Relaxed surfaces of Zn3Si2P2Se4 (I-42d)

Miller indices refer to the conventional cell with roughly a = 5.5 Å, c = 32.8 Å. A slab's termination, or an adsorbate's site, needn't be the most stable one. Unless it was free, the lattice is the bulk crystal's, which may come from another functional.

A (001) slab (8 P, 16 Se, 8 Si and 12 Zn atoms), relaxed in r2SCAN with the first 18 atoms held:
44
Lattice="5.4088 0 0 0 10.8175 0 0 0 30.1124" pbc="T T F"
Si 2.704 0 12.284
Zn 0 2.704 12.337
Si 2.704 5.409 12.284
Zn 0 8.113 12.337
Se 1.332 1.142 13.729
Se 4.077 4.266 13.729
Se 1.332 6.551 13.729
Se 4.077 9.675 13.729
Zn 2.704 2.704 15.056
Zn 2.704 8.113 15.056
Se 4.266 1.332 16.384
Se 1.142 4.077 16.384
Se 4.266 6.741 16.384
Se 1.142 9.486 16.384
Zn 2.704 0 17.776
Si 0 2.704 17.828
Zn 2.704 5.409 17.776
Si 0 8.113 17.828
Zn 2.7 0.001 8.229
Se 1.208 1.707 8.279
Se 4.01 3.902 8.257
Se 1.396 6.916 8.259
Se 4.192 9.113 8.278
Zn 5.407 5.408 9.613
Zn 5.406 -0.001 9.747
Si 2.737 2.844 9.726
Si 2.67 7.974 9.727
P 3.957 1.368 10.992
P 1.384 4.087 11.025
P 4.024 6.731 11.025
P 1.45 9.452 10.991
P 1.305 1.4 19.127
P 4.103 4.009 19.127
P 1.378 6.845 19.084
P 4.028 9.378 19.085
Si 2.704 2.704 20.314
Zn 5.341 5.629 20.43
Zn 0.066 10.595 20.429
Si 2.704 8.11 20.462
Se 3.702 1.205 21.807
Zn 0 2.707 21.818
Se 1.709 4.207 21.808
Se 3.87 6.81 21.882
Se 1.536 9.41 21.88

A (110) slab (12 P, 24 Se, 12 Si and 18 Zn atoms), relaxed in r2SCAN:
66
Lattice="7.6491 0 0 -3.8246 16.1724 0 0 0 23.8268" pbc="T T F"
Se 4.074 1.701 6.642
Se 3.708 6.586 6.791
P -0.157 12.153 6.763
Se -0.028 1.415 6.943
P 3.827 12.072 7.028
Se 0.193 6.631 7.255
Zn 5.636 7.566 7.516
Si -1.917 13.078 7.545
Zn 1.792 13.168 7.518
Zn 2.051 2.565 7.627
Si 5.821 2.619 7.592
Se 1.966 9.439 8.718
Zn -0.057 10.903 8.828
Se -1.732 14.944 8.83
Zn 3.819 5.533 8.872
Si 3.763 10.866 8.923
P 5.798 4.132 9.145
Si 0.07 5.386 9.073
Se -2.06 9.491 9.135
Zn -3.807 16.154 9.132
Se 1.728 14.95 9.188
P 1.944 4.137 9.26
Zn 1.9 8.143 10.832
P 3.757 12.182 10.82
Se 3.681 1.376 10.861
Se -0.155 6.79 10.885
P 0.039 12.177 10.864
Zn -1.919 13.486 10.936
Si 1.894 13.482 10.978
Si 1.92 2.833 11.092
Zn 5.721 2.758 11.093
Se 3.98 6.812 11.064
Se 0.128 1.378 11.157
Se -1.784 9.464 12.67
Zn 3.808 10.844 12.734
Si 0.008 10.92 12.734
Si 3.806 5.396 12.849
Se 2.068 14.898 12.762
Zn -0.007 5.399 12.891
Se -2.067 14.876 12.942
Zn 3.813 0.057 12.995
P 1.951 4.091 12.963
P 5.669 4.096 13.006
Se 1.769 9.463 12.966
Se 3.64 6.863 14.639
P 0.032 12.223 14.567
Se -0.148 1.405 14.692
Zn -1.895 8.068 14.695
P 3.886 12.218 14.682
Si -1.842 13.473 14.754
Si 5.675 2.78 14.903
Zn 1.855 2.817 14.999
Se 0.18 6.858 14.996
Zn 1.907 13.619 14.955
Se 3.878 1.353 15.109
Zn 0.139 10.652 16.199
Si 3.909 10.705 16.235
Si -0.005 4.992 16.282
Zn 3.704 5.082 16.308
Zn 3.724 15.652 16.311
Se -1.719 14.717 16.571
P 5.74 3.985 16.799
Se -1.94 9.502 16.884
Se 1.796 14.673 17.036
P 1.755 4.066 17.063
Se 2.161 9.787 17.184

A (001) slab (8 P, 16 Se, 8 Si and 12 Zn atoms), relaxed in r2SCAN with the first 14 atoms held:
44
Lattice="5.4088 0 0 0 10.8175 0 0 0 28.7849" pbc="T T F"
Si 2.704 0 12.284
Zn 0 2.704 12.337
Si 2.704 5.409 12.284
Zn 0 8.113 12.337
Se 1.332 1.142 13.729
Se 4.077 4.266 13.729
Se 1.332 6.551 13.729
Se 4.077 9.675 13.729
Zn 2.704 2.704 15.056
Zn 2.704 8.113 15.056
Se 4.266 1.332 16.384
Se 1.142 4.077 16.384
Se 4.266 6.741 16.384
Se 1.142 9.486 16.384
Zn 4.399 6.126 5.786
Zn 2.701 0.001 8.216
Se 4.005 3.905 8.249
Se 1.396 6.926 8.246
Se 1.211 1.708 8.276
Se 4.196 9.116 8.276
Zn 0.001 5.412 9.599
Zn 5.408 0.002 9.745
Si 2.735 2.839 9.73
Si 2.674 7.979 9.729
P 3.958 1.365 10.993
P 1.381 4.089 11.022
P 4.027 6.73 11.023
P 1.45 9.453 10.991
Zn 2.704 0 17.754
Si 5.345 2.744 17.818
Si 0.064 8.074 17.818
Zn 2.704 5.409 17.852
P 1.289 1.418 19.015
P 4.12 9.4 19.015
P 4.034 3.967 19.206
P 1.375 6.851 19.206
Zn 0 0 20.319
Si 2.51 2.708 20.378
Si 2.898 8.109 20.378
Zn 0 5.409 20.569
Se 3.512 0.923 21.736
Se 1.896 9.895 21.736
Se 1.416 3.877 21.905
Se 3.993 6.941 21.905

A (118) slab (16 P, 32 Se, 16 Si and 24 Zn atoms), relaxed in r2SCAN with the first 39 atoms held:
88
Lattice="7.6491 0 0 3.8246 22.2617 0 0 0 27.4176" pbc="T T F"
Si 7.649 3.861 11.217
Zn 3.825 3.899 11.253
Se 1.778 9.355 11.374
Zn 5.737 7.188 11.733
P 3.788 12.779 11.706
P 7.686 12.729 11.759
Se 5.9 16.133 12.112
Zn 3.825 10.478 12.212
Si 7.649 10.516 12.248
Se 9.399 15.949 12.307
Se 3.691 19.396 12.527
Zn 5.737 13.716 12.642
Si 9.561 13.677 12.606
Se 7.783 19.172 12.763
P 1.949 0.334 13.095
P 5.7 0.284 13.149
Zn 3.825 17.005 13.122
Se 7.486 3.688 13.502
Zn 5.737 20.295 13.601
Si 9.561 20.333 13.638
Se 3.987 3.504 13.696
Se 2.046 6.951 13.916
Si 3.825 1.233 13.996
Zn 7.649 1.271 14.032
Se 5.603 6.727 14.152
Zn 1.912 4.56 14.511
P 3.861 10.1 14.538
P 7.612 10.151 14.485
Se 9.724 13.505 14.891
Zn 7.649 7.85 14.991
Si 3.825 7.888 15.027
Se 5.574 13.321 15.085
Se 7.515 16.767 15.305
Si 5.737 11.049 15.385
Zn 1.912 11.087 15.421
Se 3.959 16.544 15.542
Zn 7.649 14.377 15.9
P 5.7 19.917 15.927
P 9.598 19.968 15.874
Se 7.504 2.845 6.716
Se 3.913 2.465 7.126
Zn 2.143 4.059 7.185
P 2.026 6.307 7.324
P 5.672 5.827 7.467
Si 5.64 3.678 7.939
Se 4.145 8.951 8.044
Se 9.666 12.333 8.331
Zn 7.719 6.229 8.506
Si 3.864 6.7 8.5
Se 5.578 12.234 8.456
Zn 0.588 1.737 8.608
P 7.394 15.412 8.651
P 3.796 15.416 8.832
Zn 2.491 10.152 9.201
Se 5.689 18.451 9.183
Si 3.826 13.286 9.444
Zn 7.581 13.178 9.457
Se 7.534 22.015 9.743
Zn 9.361 15.765 9.812
Si 5.673 16.227 9.804
Se 4.014 21.945 9.842
P 5.796 3.03 10.211
P 1.86 2.899 10.328
Zn 7.087 19.737 10.52
Zn 5.747 0.743 10.8
Se 3.69 6.339 10.802
Si 1.964 0.724 10.896
Se 7.851 6.119 10.984
Se 5.888 9.588 11.111
Zn 9.611 17.699 15.912
Se 3.791 1.175 16.345
Zn 7.637 21.005 16.445
Se 0.317 0.821 16.47
Si 5.72 17.721 16.64
Zn 6.008 2.019 16.94
Si 3.817 20.765 16.926
Se 1.9 4.048 17.001
P 3.807 7.481 17.244
P 7.59 7.474 17.209
Zn 4.017 5.215 17.474
Se 5.878 11.041 17.628
Zn 5.695 8.733 17.732
Si 8.065 5.49 18.035
Si 1.829 8.227 18.125
Se 1.946 10.417 18.137
Se 6.078 4.121 18.245
Se 3.508 20.248 18.973
Se 1.575 6.477 19.804

A (118) slab (16 P, 32 Se, 16 Si and 24 Zn atoms), relaxed in r2SCAN with the first 39 atoms held:
88
Lattice="7.6491 0 0 3.8246 22.2617 0 0 0 27.4176" pbc="T T F"
Si 7.649 3.861 11.217
Zn 3.825 3.899 11.253
Se 1.778 9.355 11.374
Zn 5.737 7.188 11.733
P 3.788 12.779 11.706
P 7.686 12.729 11.759
Se 5.9 16.133 12.112
Zn 3.825 10.478 12.212
Si 7.649 10.516 12.248
Se 9.399 15.949 12.307
Se 3.691 19.396 12.527
Zn 5.737 13.716 12.642
Si 9.561 13.677 12.606
Se 7.783 19.172 12.763
P 1.949 0.334 13.095
P 5.7 0.284 13.149
Zn 3.825 17.005 13.122
Se 7.486 3.688 13.502
Zn 5.737 20.295 13.601
Si 9.561 20.333 13.638
Se 3.987 3.504 13.696
Se 2.046 6.951 13.916
Si 3.825 1.233 13.996
Zn 7.649 1.271 14.032
Se 5.603 6.727 14.152
Zn 1.912 4.56 14.511
P 3.861 10.1 14.538
P 7.612 10.151 14.485
Se 9.724 13.505 14.891
Zn 7.649 7.85 14.991
Si 3.825 7.888 15.027
Se 5.574 13.321 15.085
Se 7.515 16.767 15.305
Si 5.737 11.049 15.385
Zn 1.912 11.087 15.421
Se 3.959 16.544 15.542
Zn 7.649 14.377 15.9
P 5.7 19.917 15.927
P 9.598 19.968 15.874
Se 7.495 2.826 6.711
Se 3.911 2.443 7.119
Zn 2.139 4.031 7.176
P 2.01 6.273 7.337
P 5.653 5.812 7.462
Si 5.635 3.662 7.935
Se 4.134 8.925 8.047
Se 9.663 12.333 8.338
Zn 7.694 6.216 8.506
Si 3.849 6.683 8.505
Se 5.579 12.184 8.477
Zn 0.583 1.732 8.61
P 7.437 15.44 8.696
P 3.835 15.405 8.828
Zn 2.491 10.152 9.195
Se 5.581 18.485 9.244
Zn 7.568 13.2 9.443
Si 3.841 13.27 9.438
Se 7.533 22.012 9.745
Zn 9.415 15.794 9.807
Si 5.694 16.253 9.801
Se 4.011 21.943 9.848
P 5.795 3.027 10.213
P 1.859 2.899 10.327
Zn 7.062 19.736 10.518
Zn 5.744 0.741 10.801
Se 3.687 6.333 10.809
Si 1.963 0.724 10.895
Se 7.849 6.12 10.983
Se 5.887 9.583 11.115
Zn 9.612 17.701 15.914
Se 3.787 1.173 16.347
Zn 7.639 21.005 16.447
Se 0.313 0.819 16.474
Si 5.718 17.724 16.619
Zn 6.004 2.018 16.94
Si 3.816 20.762 16.928
Se 1.894 4.044 17.001
P 3.804 7.48 17.245
P 7.589 7.47 17.208
Zn 4.007 5.213 17.48
Se 5.877 11.036 17.631
Zn 5.695 8.727 17.734
Si 8.06 5.486 18.035
Si 1.825 8.222 18.129
Se 1.942 10.415 18.138
Se 6.071 4.121 18.245
Se 3.519 20.23 18.973
Se 1.576 6.47 19.804

A (105) slab (12 P, 24 Se, 12 Si and 18 Zn atoms), relaxed in r2SCAN with the first 24 atoms held:
66
Lattice="5.4088 0 0 -2.7044 21.0805 0 0 0 26.2001" pbc="T T F"
Zn 0 1.647 10.931
P 1.3 20.845 11.119
Zn 2.704 18.962 11.308
Se 1.373 16.892 11.613
Se 1.562 13.268 11.808
Si 2.704 11.28 11.935
P 1.352 9.471 12.117
Zn 2.704 7.554 12.345
Se 1.142 5.632 12.474
Zn 2.704 3.734 12.675
Se 1.332 1.713 13.022
Si 0 20.953 12.972
P -1.3 19.11 13.194
Se -1.373 15.427 13.366
Si 0 17.268 13.416
Zn 0 13.406 13.713
Se 3.847 11.508 13.914
Zn 0 9.586 14.043
P 4.057 7.669 14.271
Si 0 5.86 14.453
Se 4.266 3.872 14.58
Se 4.077 0.248 14.775
Zn 2.704 19.258 15.081
P 1.3 17.376 15.269
P 4.576 3.799 7.326
Se 1.295 20.637 7.33
Zn 5.19 1.566 7.641
P 1.293 12.949 7.644
Se 1.53 16.657 7.598
Se 1.29 4.874 8.149
Se 1.011 9.105 8.284
Si 2.338 14.745 8.263
Zn 2.411 11.206 8.544
Si 2.94 3.346 8.9
Zn 2.145 7.1 9.004
P 1.573 1.547 9.097
Se -1.388 18.949 9.134
Si 0.075 20.722 9.22
Zn 0.053 17.024 9.532
Se -1.408 14.96 9.742
Zn 0.14 13.03 9.752
P -1.328 11.15 10.128
Si -0.087 9.305 10.317
Se 4.183 7.245 10.362
Se 4.137 3.833 10.767
Zn 2.705 15.458 15.433
Se 1.417 13.338 15.644
Se 1.577 9.881 15.925
Si 2.666 7.864 16.083
P 1.4 6.01 16.249
Se 1.299 2.191 16.641
Zn 2.822 4.126 16.673
Zn 2.734 0.105 16.879
Si -0.048 17.462 17.161
Se -1.444 19.308 17.212
P -1.277 15.551 17.296
Zn -0.239 10.168 17.52
Si 0.349 13.977 17.612
Zn -0.288 5.997 17.833
Si 5.03 2.417 18.11
Se 3.833 8.118 18.054
Se -0.871 12.195 18.451
Zn 2.074 15.45 18.454
P 4.027 4.23 18.732
Se 4.22 0.51 18.784
Se 1.25 17.639 18.968
